Relaxed point defects in ScZr4N6 (C2/m)

Each is one defect in a periodic cell, named by the atoms that it adds and removes. Nearby atoms may have rearranged, and its site needn't be the most stable one. Unless it was free, the lattice is the bulk crystal's, which may come from another functional.

One N vacancy (N35Sc6Zr24), relaxed in r2SCAN:
65
Lattice="3.6223 0 -10.4527 10.1436 -4.8445 -5.1826 -20.2872 0 10.3651" pbc="T T T"
N 8.349 -4.838 -11.79
Zr 3.633 -3.231 -10.443
Zr 9.169 -3.243 -10.425
N 4.446 -4.835 -9.083
N 10.008 -4.839 -9.058
N 1.837 -3.114 -9.107
N 7.393 -3.112 -9.083
N 4.623 -1.714 -9.077
N 1.668 0 -9.085
Zr -0.049 -3.289 -7.869
Sc -0.094 -0.028 -7.882
Zr 5.501 -3.301 -7.834
Zr 2.722 -1.562 -7.845
N 0.983 -4.843 -6.602
N -1.966 -3.104 -6.595
N 3.595 -3.113 -6.569
N 0.82 -1.735 -6.596
Zr -3.652 -3.246 -5.314
Zr 1.806 -3.23 -5.233
Zr -0.957 -1.59 -5.238
Zr 4.58 -1.641 -5.191
N -2.944 -4.835 -3.892
N 2.636 -4.841 -3.861
N 0.024 -3.108 -3.875
N 5.575 -3.11 -3.859
N -8.273 -1.773 -3.922
N -2.752 -1.736 -3.89
N 2.801 -1.726 -3.867
Zr -10.236 -1.542 -2.658
Sc -7.421 -0.02 -2.658
Sc 0.905 -4.818 -2.624
Zr -7.553 -3.323 -2.561
Zr -1.882 -3.285 -2.629
Zr 3.667 -3.289 -2.584
Zr -4.632 -1.516 -2.625
Zr 0.895 -1.55 -2.608
Sc -1.866 0 -2.632
N -6.375 -4.842 -1.419
N -0.81 -4.837 -1.353
N -9.318 -3.112 -1.41
N -3.778 -3.119 -1.393
N -6.531 -1.752 -1.409
N -12.094 -1.725 -1.427
N -0.999 -1.721 -1.366
N -3.612 -0.015 -1.402
N 1.786 -3.104 -1.347
Zr -13.89 -1.598 -0.069
Zr -5.555 -3.227 -0.043
Zr -8.34 -1.584 -0.024
Zr -2.766 -1.605 -0.025
N -7.347 -3.107 1.314
N -10.12 -1.721 1.306
N -4.568 -1.73 1.326
Zr -11.983 -1.567 2.522
Zr -9.229 -3.282 2.575
Zr -6.463 -1.545 2.571
Sc -14.73 -0.103 2.64
N -8.184 -4.834 3.837
N -11.138 -3.097 3.825
N -13.906 -1.723 3.812
N -8.359 -1.75 3.858
Zr -10.187 -1.535 5.131
Zr -12.908 -3.236 5.171
N -14.872 -0.002 6.517
Sc -16.618 -0.008 7.735
